Relaxed point defects in CaTiO3 (Pnma)

Each is one defect in a periodic cell, named by the atoms that it adds and removes. Nearby atoms may have rearranged, and its site needn't be the most stable one. Unless it was free, the lattice is the bulk crystal's, which may come from another functional.

Ga in place of one Ti atom (Ca16GaO48Ti15, charge -1), loosely relaxed in r2SCAN:
80
Lattice="0 0 10.7234 -5.4512 -7.6238 5.3617 5.4512 -7.6238 5.3617" pbc="T T T"
Ca -0.223 -1.898 2.708
O 1.137 -3.497 3.804
O -1.583 -3.498 4.244
O -0.106 -5.718 4.94
Ga -5.444 -7.623 5.363
Ca -2.488 -5.722 5.406
Ca 2.993 -5.741 5.408
Ti 0.023 -3.815 5.357
O 0.11 -1.908 5.789
O -3.851 -7.314 6.49
O 1.583 -7.309 6.485
O 1.585 -4.134 6.477
O -1.138 -7.308 6.928
O 4.301 -7.31 6.939
O -1.143 -4.133 6.927
O -2.622 -9.536 7.629
O 2.825 -9.531 7.631
Ti -2.725 -7.612 8.007
Ti 2.76 -7.622 8.017
Ca 0.251 -5.727 8.007
Ti -2.707 -3.809 8.036
Ca -0.229 -9.511 8.103
Ca -0.229 -1.895 8.103
O -2.834 -5.714 8.468
O 2.625 -5.711 8.469
O 1.143 -11.121 9.16
O -4.314 -7.938 9.169
O 1.147 -7.924 9.167
O 1.138 -3.505 9.156
O -1.586 -11.126 9.601
O -1.579 -7.928 9.593
O 3.871 -7.94 9.615
O -1.587 -3.506 9.6
O -0.098 -13.331 10.306
O -0.099 -5.715 10.316
Ti 0.018 -11.474 10.7
Ca -2.941 -9.518 10.667
Ca 2.478 -9.525 10.671
Ti -5.441 -7.629 10.705
Ti 0.007 -7.623 10.725
Ti 0.018 -3.779 10.719
Ca -2.467 -5.724 10.775
Ca 2.957 -5.728 10.776
O 0.097 -9.534 11.124
O 0.097 -1.92 11.136
O 1.585 -11.747 11.848
O -3.866 -7.307 11.838
O 1.582 -4.131 11.85
O 1.579 -7.317 11.855
O -1.144 -11.742 12.297
O -1.144 -7.321 12.286
O 4.309 -7.307 12.287
O -1.149 -4.126 12.289
O -2.623 -9.533 12.983
O 2.827 -9.533 12.983
Ca 0.247 -13.352 13.335
Ca 0.242 -5.733 13.339
Ti -2.701 -11.447 13.405
Ca -0.229 -9.519 13.425
Ti -2.757 -7.639 13.416
Ti 2.768 -7.622 13.426
Ti -2.7 -3.824 13.403
O -2.824 -5.713 13.824
O 2.614 -5.716 13.828
O 1.134 -11.122 14.527
O -4.295 -7.938 14.512
O 1.137 -7.941 14.533
O -1.59 -11.112 14.972
O -1.575 -7.939 14.969
O 3.858 -7.931 14.961
O -0.111 -13.34 15.661
Ca -2.985 -9.5 16.04
Ca 2.504 -9.528 16.036
Ti 0.012 -11.435 16.077
Ti 0.009 -7.63 16.067
O 0.107 -9.532 16.517
O 1.58 -11.751 17.204
O -1.146 -11.759 17.651
Ca 0.249 -13.349 18.724
Ti -2.708 -11.435 18.759

Ga in place of one Ti atom (Ca16GaO48Ti15, charge +1), loosely relaxed in r2SCAN:
80
Lattice="0 0 10.7234 -5.4512 -7.6238 5.3617 5.4512 -7.6238 5.3617" pbc="T T T"
Ca -0.251 -1.926 2.712
O 1.149 -3.553 3.783
O -1.597 -3.507 4.219
O -0.132 -5.714 4.923
Ti -0.001 -3.825 5.321
Ti 0.004 -7.606 5.373
Ca -2.491 -5.662 5.374
Ca 2.935 -5.646 5.455
O 0.073 -1.899 5.669
O 1.486 -7.293 6.514
O -3.797 -7.248 6.495
O 1.547 -4.059 6.478
O 4.167 -7.37 6.747
O -1.153 -7.327 6.924
O -1.138 -4.083 6.909
O 2.79 -9.531 7.587
O -2.619 -9.541 7.667
Ti 2.703 -11.423 8.042
Ti -2.733 -7.633 8.02
Ca 0.184 -5.695 8.026
Ti 2.727 -3.818 8.032
Ca -0.114 -2.025 7.962
Ca -0.243 -9.565 8.059
Ti 2.586 -7.682 8.097
Ti -2.704 -3.837 8.055
O 2.632 -5.742 8.367
O -2.789 -5.701 8.477
O -4.342 -7.901 9.1
O 1.162 -11.108 9.157
O 1.1 -7.962 9.163
O 1.185 -3.568 9.171
O 3.852 -7.903 9.522
O -1.561 -11.139 9.607
O -1.603 -7.939 9.619
O -1.536 -3.517 9.627
O 0.003 -13.317 10.326
O -0.072 -5.747 10.349
Ti 0 -11.457 10.707
Ca 2.514 -9.554 10.722
Ca -2.967 -9.55 10.652
Ti -5.419 -7.606 10.704
Ti -0.11 -7.645 10.717
Ca 2.942 -5.691 10.674
Ti 0.016 -3.749 10.745
Ca -2.464 -5.686 10.791
O 0.289 -1.924 11.15
O 0.132 -9.517 11.155
O -3.857 -7.331 11.77
O 1.623 -7.324 11.798
O 1.631 -11.666 11.868
O 1.616 -4.188 11.881
O -1.133 -11.743 12.271
O -1.123 -7.325 12.3
O 4.323 -7.347 12.302
O -1.129 -4.077 12.284
O -2.637 -9.536 12.97
O 2.947 -9.466 13.17
Ti 2.631 -7.585 13.247
Ca 0.251 -13.334 13.321
Ca 0.204 -5.683 13.343
Ti -2.733 -7.636 13.407
Ti 2.738 -3.849 13.39
Ca -0.251 -9.537 13.454
O -2.837 -5.718 13.761
O 2.72 -5.769 13.87
O -4.383 -7.938 14.367
O 1.15 -11.141 14.515
O 1.192 -7.92 14.53
O -1.574 -11.163 14.931
O -1.62 -7.917 14.944
O -0.13 -13.345 15.64
Ca 2.411 -9.619 16.01
O 3.837 -7.785 16.043
Ga -5.156 -7.618 16.018
Ti -0.004 -11.461 16.068
Ca -2.843 -9.589 16.071
O 0.038 -9.533 16.444
O 1.569 -11.729 17.182
O -1.143 -11.734 17.627
Ca 0.215 -13.338 18.717

Ga in place of one Ti atom (Ca16GaO48Ti15, charge +3), loosely relaxed in r2SCAN:
80
Lattice="0 0 10.7234 -5.4512 -7.6238 5.3617 5.4512 -7.6238 5.3617" pbc="T T T"
Ca -0.23 -1.936 2.725
O 1.165 -3.582 3.793
O -1.587 -3.526 4.207
O -0.117 -5.716 4.947
Ti -0.008 -3.824 5.324
Ti 0.006 -7.609 5.38
Ca -2.493 -5.658 5.365
Ca 2.895 -5.63 5.446
O 0.064 -1.9 5.636
O -3.785 -7.253 6.49
O 1.496 -7.306 6.512
O 1.538 -4.038 6.485
O 4.175 -7.38 6.796
O -1.146 -7.352 6.921
O -1.147 -4.068 6.897
O 2.783 -9.53 7.597
O -2.638 -9.541 7.689
Ti 2.7 -11.427 8.04
Ti -2.732 -7.628 8.032
Ca 0.164 -5.697 8.03
Ti -2.716 -3.834 8.043
Ca -0.098 -2.034 7.953
Ca -0.233 -9.563 8.051
Ti 2.573 -7.695 8.11
O 2.652 -5.743 8.336
O -2.762 -5.699 8.456
O -4.34 -7.874 9.094
O 1.164 -11.12 9.163
O 1.089 -7.94 9.168
O 1.201 -3.607 9.179
O 3.853 -7.896 9.518
O -1.552 -11.15 9.6
O -1.602 -7.925 9.619
O -1.519 -3.52 9.61
O -0.019 -13.326 10.344
O -0.081 -5.736 10.369
Ti 0.002 -11.45 10.709
Ca 2.531 -9.56 10.725
Ca -2.951 -9.543 10.662
Ti -0.111 -7.657 10.723
Ti -5.419 -7.603 10.703
Ca 2.917 -5.677 10.66
Ti 0.002 -3.775 10.739
Ca -2.489 -5.695 10.787
O 0.127 -9.518 11.143
O 0.269 -1.908 11.117
O -3.86 -7.349 11.765
O 1.611 -7.321 11.792
O 1.623 -11.667 11.867
O 1.591 -4.156 11.888
O -1.138 -11.727 12.266
O 4.32 -7.377 12.299
O -1.13 -7.337 12.294
O -1.141 -4.064 12.272
O -2.644 -9.536 12.991
O 2.932 -9.47 13.184
Ti 2.625 -7.585 13.231
Ca 0.241 -13.327 13.329
Ca 0.183 -5.684 13.348
Ti -2.709 -11.432 13.387
Ti -2.736 -7.63 13.406
Ti 2.741 -3.842 13.398
Ca -0.234 -9.532 13.465
O -2.836 -5.717 13.744
O 2.758 -5.772 13.848
O -4.393 -7.926 14.347
O 1.16 -11.165 14.52
O 1.218 -7.897 14.538
O -1.565 -11.169 14.923
O -1.612 -7.899 14.936
O -0.139 -13.347 15.665
Ca 2.418 -9.628 16.01
Ga -5.121 -7.598 15.999
Ti -0.006 -11.464 16.069
Ca -2.824 -9.587 16.074
O 3.874 -7.797 16.143
O 0.038 -9.535 16.413
O 1.559 -11.72 17.189
O -1.157 -11.709 17.619
Ca 0.195 -13.339 18.712

Ga in place of one Ti atom (Ca16GaO48Ti15, charge +2, atomic moments summing to 0.9 μB), loosely relaxed in r2SCAN:
80
Lattice="0 0 10.7234 -5.4512 -7.6238 5.3617 5.4512 -7.6238 5.3617" pbc="T T T"
Ca -0.252 -1.946 2.748
O 1.155 -3.561 3.786
O -1.595 -3.521 4.21
O -0.106 -5.72 4.932
Ti -0.004 -3.826 5.323
Ti 0.01 -7.613 5.381
Ca -2.456 -5.656 5.372
Ca 2.891 -5.632 5.442
O 0.065 -1.903 5.648
O 1.517 -7.32 6.497
O -3.756 -7.234 6.494
O 1.54 -4.055 6.481
O 4.18 -7.359 6.832
O -1.136 -7.339 6.925
O -1.146 -4.085 6.895
O 2.793 -9.528 7.597
O -2.622 -9.533 7.668
Ca -0.11 -2.036 7.945
Ti 2.698 -11.431 8.041
Ca -0.244 -9.572 8.043
Ti -2.726 -7.629 8.04
Ca 0.18 -5.704 8.009
Ti -2.716 -3.83 8.043
Ti 2.729 -3.82 8.03
Ti 2.558 -7.696 8.137
O 2.628 -5.752 8.354
O -2.772 -5.696 8.47
O -4.344 -7.885 9.09
O 1.149 -11.115 9.158
O 1.065 -7.965 9.165
O 1.178 -3.575 9.174
O 3.828 -7.909 9.55
O -1.568 -11.135 9.595
O -1.616 -7.938 9.632
O -1.537 -3.499 9.616
O -0.061 -13.32 10.309
O -0.095 -5.737 10.337
Ti -0.004 -11.45 10.708
Ca -2.978 -9.554 10.661
Ca 2.525 -9.572 10.72
Ti -0.12 -7.669 10.724
Ti -5.428 -7.61 10.706
Ca 2.931 -5.672 10.666
Ti -0.01 -3.837 10.71
Ca -2.503 -5.697 10.788
O 0.215 -1.878 11.131
O 0.122 -9.519 11.161
O -3.856 -7.348 11.757
O 1.603 -7.307 11.782
O 1.616 -11.678 11.858
O 1.579 -4.114 11.865
O -1.147 -11.745 12.256
O -1.124 -7.32 12.296
O 4.316 -7.349 12.291
O -1.147 -4.082 12.267
O -2.635 -9.538 12.977
O 2.94 -9.469 13.144
Ti 2.623 -7.589 13.219
Ca 0.254 -13.321 13.333
Ti -2.722 -7.632 13.392
Ca 0.189 -5.67 13.353
Ti 2.739 -3.831 13.404
Ca -0.247 -9.541 13.474
O 2.711 -5.767 13.847
O -2.843 -5.718 13.754
O -4.39 -7.943 14.315
O 1.152 -11.149 14.513
O 1.224 -7.923 14.535
O -1.579 -11.171 14.923
O -1.615 -7.906 14.936
O -0.138 -13.347 15.644
Ca 2.386 -9.637 16.019
Ga -5.056 -7.538 15.97
Ti -0.013 -11.47 16.064
Ca -2.823 -9.594 16.066
O 3.96 -7.884 16.248
O 0.026 -9.538 16.428
O 1.551 -11.723 17.185
O -1.166 -11.73 17.611
Ca 0.203 -13.334 18.697

Bi in place of one Ti atom (BiCa16O48Ti15, charge +1), loosely relaxed in r2SCAN:
80
Lattice="0 0 10.7234 -5.4512 -7.6238 5.3617 5.4512 -7.6238 5.3617" pbc="T T T"
Ti -2.724 -3.813 2.681
Ca -0.249 -1.937 2.842
O 1.158 -3.538 3.812
O -1.571 -3.53 4.232
O -0.06 -5.717 4.964
Ti 0.001 -7.625 5.362
Ca -2.424 -5.652 5.392
Ca 2.881 -5.674 5.4
Ti 0.014 -3.821 5.356
Ti 0.002 -0.003 5.36
O 0.101 -1.91 5.712
O 1.584 -7.339 6.484
O -3.763 -7.209 6.457
O 1.564 -4.085 6.499
O -1.123 -7.327 6.934
O -1.144 -4.101 6.911
O 4.309 -7.2 7.013
O -2.639 -9.519 7.64
O 2.855 -9.519 7.63
Ca 0.214 -5.714 7.992
Ti -2.724 -3.812 8.041
Ti 2.725 -3.813 8.043
Ca -0.255 -1.978 8.005
Ca -0.244 -9.537 8.084
Ti -2.702 -7.621 8.074
Ti 2.687 -7.626 8.066
O -2.791 -5.706 8.472
O 2.583 -5.712 8.458
O -4.316 -7.896 9.139
O 1.166 -11.098 9.173
O 1.135 -7.945 9.164
O 1.153 -3.488 9.182
O -1.585 -11.091 9.594
O -1.578 -7.928 9.608
O 3.852 -7.915 9.621
O -1.555 -3.484 9.596
O -0.191 -13.283 10.148
O -0.092 -5.724 10.304
Bi -0.001 -15.245 10.722
Ti -0.012 -11.402 10.724
Ca -2.951 -9.519 10.683
Ca 2.494 -9.55 10.667
Ti -0.001 -7.624 10.723
Ti 0.015 -3.848 10.722
Ca -2.489 -5.701 10.776
Ca 2.952 -5.728 10.76
O 0.097 -9.525 11.141
O 0.194 -1.964 11.295
O -3.851 -7.334 11.823
O 1.581 -7.321 11.836
O 1.556 -11.767 11.851
O 1.587 -4.158 11.853
O -1.152 -11.757 12.263
O 4.317 -7.355 12.301
O -1.132 -7.304 12.282
O -1.164 -4.149 12.27
O -2.58 -9.538 12.986
O 2.79 -9.544 12.972
Ca 0.252 -13.272 13.438
Ti -2.685 -7.624 13.379
Ti 2.702 -7.628 13.372
Ca 0.244 -5.711 13.361
Ca -0.211 -9.534 13.453
O -2.854 -5.731 13.812
O 2.642 -5.731 13.808
O -4.31 -8.048 14.429
O 1.145 -11.151 14.533
O 1.125 -7.923 14.512
O -1.562 -11.164 14.944
O 3.771 -8.05 14.981
O -1.583 -7.91 14.961
O -0.099 -13.341 15.733
Ca -2.874 -9.575 16.049
Ti -0.013 -11.429 16.089
Ca 2.424 -9.596 16.051
O 0.061 -9.534 16.481
O 1.573 -11.72 17.212
O -1.154 -11.714 17.634
Ca 0.25 -13.315 18.606
Ti -2.723 -11.437 18.765

Bi in place of one Ti atom (BiCa16O48Ti15, charge -1), loosely relaxed in r2SCAN:
80
Lattice="0 0 10.7234 -5.4512 -7.6238 5.3617 5.4512 -7.6238 5.3617" pbc="T T T"
Ca -0.281 -1.913 2.873
O 1.132 -3.519 3.787
O -1.587 -3.513 4.244
O -0.088 -5.707 4.942
Ti 0.023 -3.821 5.342
Ca 2.908 -5.71 5.405
Ca -2.417 -5.629 5.392
O 0.108 -1.907 5.708
O 1.564 -7.344 6.465
O 1.564 -4.098 6.478
O -3.716 -7.036 6.596
O -1.138 -4.093 6.916
O -1.101 -7.31 6.956
O 4.24 -7.13 7.126
O -2.648 -9.495 7.61
O 2.86 -9.521 7.614
Ti 2.723 -11.431 8.042
Ti -2.699 -7.624 8.03
Ca 0.198 -5.719 8.024
Ti 2.723 -3.819 8.025
Ca -0.287 -2.001 7.98
Ca -0.263 -9.514 8.097
Ti 2.714 -7.605 8.064
Ti -2.723 -3.827 8.063
O 2.505 -5.692 8.491
O -2.749 -5.645 8.552
O -4.344 -7.886 9.134
O 1.171 -11.052 9.164
O 1.105 -7.94 9.165
O 1.152 -3.454 9.175
O -1.617 -11.015 9.583
O -1.595 -7.899 9.622
O -1.546 -3.414 9.605
O 3.812 -7.926 9.663
O -0.231 -13.158 10.081
O -0.096 -5.717 10.313
Ti -0.026 -11.425 10.697
Ca -2.941 -9.479 10.686
Ca 2.443 -9.542 10.663
Ti -5.423 -7.613 10.715
Ti -0.004 -7.621 10.72
Ti 0.017 -3.814 10.743
Ca 2.946 -5.772 10.756
Ca -2.444 -5.714 10.818
O 0.076 -9.511 11.132
O 0.262 -2.102 11.411
O -3.844 -7.308 11.752
O 1.555 -7.307 11.84
O 1.635 -4.219 11.844
O 1.564 -11.747 11.861
O -1.154 -11.788 12.269
O -1.147 -7.309 12.281
O 4.311 -7.343 12.315
O -1.182 -4.191 12.29
O 2.775 -9.53 12.95
O -2.531 -9.564 12.959
Ca 0.256 -5.745 13.334
Ca 0.296 -13.278 13.425
Ca -0.213 -9.547 13.41
Ti -2.709 -7.637 13.418
Ti 2.718 -7.648 13.384
Ti 2.72 -3.837 13.409
O -2.88 -5.722 13.827
O 2.624 -5.706 13.828
O -4.32 -8.075 14.21
O 1.136 -11.122 14.54
O 1.014 -7.905 14.476
O -1.567 -11.174 14.941
O 3.572 -7.99 14.992
O -1.663 -7.906 15.012
O -0.127 -13.332 15.719
Ca -2.886 -9.641 16.042
Ti -0.024 -11.432 16.09
Ca 2.389 -9.594 16.059
Bi -5.437 -7.641 16.076
Ti 0.001 -7.619 16.071
O 0.034 -9.53 16.486
O 1.569 -11.722 17.202
O -1.143 -11.707 17.65
Ca 0.266 -13.333 18.592

Bi in place of one Ti atom (BiCa16O48Ti15, atomic moments summing to 0.9 μB), loosely relaxed in r2SCAN:
80
Lattice="0 0 10.7234 -5.4512 -7.6238 5.3617 5.4512 -7.6238 5.3617" pbc="T T T"
Ca -0.26 -1.935 2.86
O 1.15 -3.542 3.801
O -1.574 -3.533 4.238
O -0.059 -5.721 4.957
Ca -2.41 -5.653 5.388
Ca 2.891 -5.672 5.407
Ti 0.023 -3.827 5.356
Ti 0.002 -0.009 5.364
O 0.111 -1.917 5.713
O 1.599 -7.349 6.467
O -3.697 -7.183 6.491
O 1.567 -4.094 6.496
O -1.087 -7.335 6.949
O -1.139 -4.111 6.911
O 4.283 -7.167 7.088
O -2.639 -9.527 7.63
O 2.868 -9.527 7.62
Ca 0.21 -5.718 8.012
Ti -2.726 -3.817 8.038
Ti 2.726 -3.82 8.045
Ca -0.28 -1.985 8.002
Ca -0.254 -9.528 8.091
Ti -2.706 -7.621 8.061
Ti 2.702 -7.627 8.056
O -2.771 -5.701 8.499
O 2.547 -5.706 8.475
O -4.321 -7.899 9.133
O 1.171 -11.083 9.167
O 1.131 -7.95 9.162
O 1.152 -3.476 9.179
O -1.602 -11.063 9.592
O -1.574 -7.935 9.613
O 3.842 -7.928 9.645
O -1.555 -3.477 9.599
O -0.22 -13.222 10.103
O -0.088 -5.734 10.31
Ti -0.02 -11.423 10.715
Ca -2.948 -9.509 10.687
Ca 2.47 -9.547 10.654
Ti 0.002 -7.627 10.722
Ti 0.017 -3.834 10.731
Bi 0.002 -0.004 10.722
Ca 2.949 -5.754 10.759
Ca -2.465 -5.711 10.791
O 0.094 -9.531 11.135
O 0.226 -2.04 11.344
O 1.559 -11.789 11.85
O -3.839 -7.333 11.795
O 1.58 -7.332 11.831
O 1.606 -4.202 11.857
O -1.15 -11.779 12.271
O 4.324 -7.362 12.307
O -1.126 -7.315 12.28
O -1.169 -4.179 12.279
O 2.773 -9.565 12.943
O -2.545 -9.555 12.971
Ca 0.278 -13.277 13.439
Ca -0.207 -9.542 13.435
Ti -2.697 -7.638 13.39
Ti 2.704 -7.637 13.388
Ca 0.254 -5.734 13.351
Ti -2.724 -3.82 13.404
Ti 2.725 -3.82 13.401
O -2.863 -5.734 13.821
O 2.643 -5.741 13.822
O -4.285 -8.085 14.351
O 1.141 -11.155 14.533
O 1.093 -7.93 14.497
O 3.711 -8.095 14.942
O -1.567 -11.166 14.952
O -1.596 -7.912 14.975
O -0.108 -13.347 15.727
Ca -2.883 -9.582 16.047
Ti -0.02 -11.438 16.093
Ca 2.408 -9.611 16.052
Ti 0.001 -7.632 16.088
O 0.059 -9.543 16.486
O 1.576 -11.729 17.206
O -1.146 -11.724 17.644
Ca 0.263 -13.329 18.592

Na in place of one Ca atom (Ca15NaO48Ti16, charge +1), loosely relaxed in r2SCAN:
80
Lattice="0 0 10.7234 -5.4512 -7.6238 5.3617 5.4512 -7.6238 5.3617" pbc="T T T"
Ca -0.234 -1.878 2.709
O 1.073 -3.537 3.789
O -1.625 -3.524 4.267
O -0.117 -5.717 5.01
Ca 2.849 -5.801 5.323
Ti -0.028 -3.803 5.323
Ca -2.52 -5.738 5.404
O 0.056 -1.917 5.784
O -3.868 -7.355 6.45
O 1.556 -7.345 6.488
O 1.622 -4.096 6.473
O 4.276 -7.349 6.845
O -1.19 -7.336 6.918
O -1.259 -4.123 6.923
O -2.666 -9.536 7.7
O 2.846 -9.529 7.663
Ca 0.185 -5.749 7.949
Ti -2.783 -7.582 8.049
Ti 2.712 -7.593 8.014
Ca -0.262 -9.431 8.058
Ti 2.555 -3.746 8.132
Ca -0.313 -1.846 8.09
Ti -2.693 -3.832 8.173
O 2.701 -5.657 8.347
O -2.85 -5.707 8.481
O 1.121 -11.118 9.093
O 1.162 -7.845 9.128
O 1.11 -3.431 9.133
O -4.316 -7.956 9.19
O -1.596 -7.882 9.583
O 3.877 -7.878 9.583
O -1.583 -3.473 9.627
O -1.694 -11.176 9.706
O -0.128 -13.336 10.202
O -0.101 -5.672 10.272
Ti -0.05 -11.428 10.479
Ca -3.01 -9.489 10.641
Ti -0.022 -15.212 10.739
Ca 2.501 -9.471 10.658
Ti -0.027 -7.608 10.716
Ti 5.436 -7.634 10.71
Ca 2.96 -5.744 10.716
Ca -2.517 -5.761 10.792
Ti -0.024 -3.811 10.793
O 0.09 -9.514 10.997
O 0.1 -1.91 11.116
O -3.858 -7.391 11.847
O 1.571 -7.328 11.821
O 1.608 -4.102 11.792
O 1.411 -11.726 11.926
O 4.284 -7.365 12.279
O -1.128 -7.307 12.258
O -1.108 -4.121 12.304
O -0.007 -11.75 12.401
O -2.458 -9.607 12.904
O 2.746 -9.534 12.99
Ti 2.71 -3.82 13.341
Ca -0.122 -9.519 13.38
Ti -2.735 -7.646 13.406
Ti 2.711 -7.641 13.379
Ca 0.212 -5.755 13.408
Na 0.117 -13.617 13.553
O -2.811 -5.739 13.791
O 2.592 -5.712 13.767
O -4.275 -7.976 14.494
O 1.131 -7.886 14.539
O 1.211 -11.031 14.645
O -1.573 -11.15 14.939
O 3.86 -7.932 14.931
O -1.583 -7.934 14.952
O -0.076 -13.334 15.825
Ti -0.001 -11.433 16.029
Ca -2.948 -9.486 16.098
Ca 2.482 -9.485 16.076
Ti -0.038 -7.654 16.07
O 0.065 -9.519 16.517
O 1.609 -11.728 17.226
O -1.15 -11.681 17.699
Ca 0.243 -13.375 18.6
Ti 2.725 -11.432 18.73

Na in place of one Ca atom (Ca15NaO48Ti16, charge +3), loosely relaxed in r2SCAN:
80
Lattice="0 0 10.7234 -5.4512 -7.6238 5.3617 5.4512 -7.6238 5.3617" pbc="T T T"
Ca -0.178 -1.948 2.797
O 1.193 -3.602 3.818
O -1.579 -3.518 4.245
O -0.048 -5.718 4.974
Ca 2.576 -5.715 5.174
Ti -0.062 -7.617 5.387
Ca -2.585 -5.715 5.357
Ti -0.062 -3.817 5.385
O 0.109 -1.92 5.69
O -3.886 -7.396 6.487
O 1.569 -7.352 6.525
O 1.57 -4.075 6.526
O 4.193 -6.442 6.829
O -1.153 -7.363 6.909
O -1.154 -4.071 6.909
O 2.952 -9.43 7.621
O -2.609 -9.522 7.705
Ca -0.241 -9.507 8.012
Ti -2.794 -7.605 8.042
Ca -0.243 -1.925 8.011
Ti 2.582 -7.557 8.128
Ca 0.02 -5.717 8.092
Ti 2.582 -3.879 8.132
O -2.713 -5.717 8.42
O 2.354 -5.714 8.634
O 1.163 -11.034 9.151
O 1.147 -8.027 9.197
O -4.256 -7.926 9.189
O 1.146 -3.404 9.198
O 3.926 -7.843 9.533
O -1.574 -11.273 9.645
O -1.545 -7.888 9.603
O -1.545 -3.546 9.602
O 0.264 -13.34 10.128
O -0.063 -5.717 10.442
Ti 0.079 -11.507 10.576
Ca -2.921 -9.562 10.679
Ca 2.519 -9.52 10.701
Ti 5.446 -7.627 10.701
Ti -0.052 -7.679 10.755
Ca -2.53 -5.716 10.774
Ti -0.052 -3.749 10.756
Ca 2.941 -5.715 10.857
O -0.041 -9.62 11.176
O -0.04 -1.813 11.177
O 1.563 -11.661 11.85
O 1.597 -7.459 11.819
O 1.597 -3.974 11.819
O -3.826 -7.41 11.854
O -1.257 -12.617 12.191
O -1.112 -7.363 12.319
O 4.334 -7.428 12.269
O -1.113 -4.067 12.318
O -2.498 -9.62 12.981
O 2.841 -9.536 13.065
Ti 2.659 -11.451 13.402
Ti -2.696 -7.668 13.359
Ti 2.706 -7.65 13.378
Ca 0.185 -5.717 13.351
Ti -2.696 -3.777 13.362
Ca -0.174 -9.486 13.52
Na 0.371 -13.34 13.606
O 2.646 -5.717 13.567
O -2.804 -5.714 13.74
O -4.287 -8.023 14.512
O 1.194 -7.831 14.542
O 1.196 -11.132 14.552
O -1.524 -11.21 14.892
O -1.58 -7.915 14.969
O 3.878 -7.786 15.007
O -0.015 -13.34 15.866
Ti -5.373 -7.548 15.935
Ca 2.533 -9.495 16.044
Ti -0.005 -11.427 16.061
Ca -2.932 -9.536 16.064
O 0.111 -9.514 16.415
O 1.624 -11.647 17.216
O -1.118 -11.628 17.63
Ca 0.259 -13.341 18.545
Ti -2.745 -11.406 18.739

Na in place of one Ca atom (Ca15NaO48Ti16, charge +2, atomic moments summing to 0.9 μB), loosely relaxed in r2SCAN:
80
Lattice="0 0 10.7234 -5.4512 -7.6238 5.3617 5.4512 -7.6238 5.3617" pbc="T T T"
Ca -0.172 -1.952 2.801
O 1.188 -3.605 3.816
O -1.585 -3.518 4.252
O -0.056 -5.717 4.959
Ca 2.534 -5.715 5.115
Ti -0.058 -7.618 5.385
Ca -2.578 -5.715 5.356
Ti -0.058 -3.813 5.386
O 0.112 -1.921 5.694
O -3.887 -7.359 6.49
O 1.601 -7.338 6.514
O 1.602 -4.091 6.515
O -1.142 -7.362 6.913
O 4.212 -6.401 6.853
O -1.144 -4.075 6.911
O 2.959 -9.432 7.621
O -2.619 -9.521 7.695
Ca -0.273 -9.514 8.006
Ti -2.793 -7.603 8.039
Ca -0.273 -1.917 8.006
Ca -0.003 -5.717 8.11
Ti 2.545 -7.583 8.15
Ti 2.545 -3.854 8.153
O -2.68 -5.717 8.445
O 2.352 -5.715 8.624
O 1.169 -11.015 9.138
O 1.122 -8.048 9.192
O -4.262 -7.922 9.184
O 1.122 -3.384 9.192
O 3.912 -7.838 9.536
O -1.553 -7.911 9.612
O -1.552 -3.521 9.609
O -1.581 -11.273 9.664
O 0.229 -13.341 10.124
O -0.096 -5.717 10.441
Ti 0.097 -11.488 10.549
Ca -2.921 -9.567 10.68
Ca 2.509 -9.517 10.713
Ti 5.447 -7.626 10.701
Ti -0.064 -7.683 10.76
Ca -2.525 -5.716 10.774
Ti -0.064 -3.745 10.759
Ca 2.951 -5.716 10.855
O -0.007 -9.624 11.191
O -0.006 -1.811 11.193
O 1.609 -7.445 11.8
O 1.607 -3.988 11.801
O 1.561 -11.699 11.854
O -3.818 -7.409 11.852
O -1.24 -12.659 12.215
O -1.104 -7.364 12.33
O 4.34 -7.426 12.274
O -1.106 -4.069 12.328
O -2.493 -9.62 12.981
O 2.833 -9.536 13.054
Ca 0.209 -5.718 13.331
Ti 2.659 -11.451 13.4
Ti -2.692 -7.668 13.357
Ti 2.698 -7.644 13.364
Ti -2.693 -3.775 13.36
Ti 2.698 -3.787 13.363
Ca -0.17 -9.48 13.525
Na 0.448 -13.338 13.633
O 2.641 -5.717 13.565
O -2.81 -5.714 13.739
O 1.19 -11.136 14.547
O -4.282 -8.041 14.499
O 1.188 -7.829 14.539
O -1.536 -11.216 14.893
O -1.587 -7.914 14.977
O 3.871 -7.785 15.026
O -0.005 -13.34 15.862
Ti -5.353 -7.565 15.91
Ca 2.532 -9.489 16.045
Ti -0.004 -11.427 16.064
Ca -2.942 -9.538 16.077
O 0.113 -9.512 16.418
O 1.631 -11.648 17.215
O -1.113 -11.632 17.634
Ca 0.256 -13.34 18.539
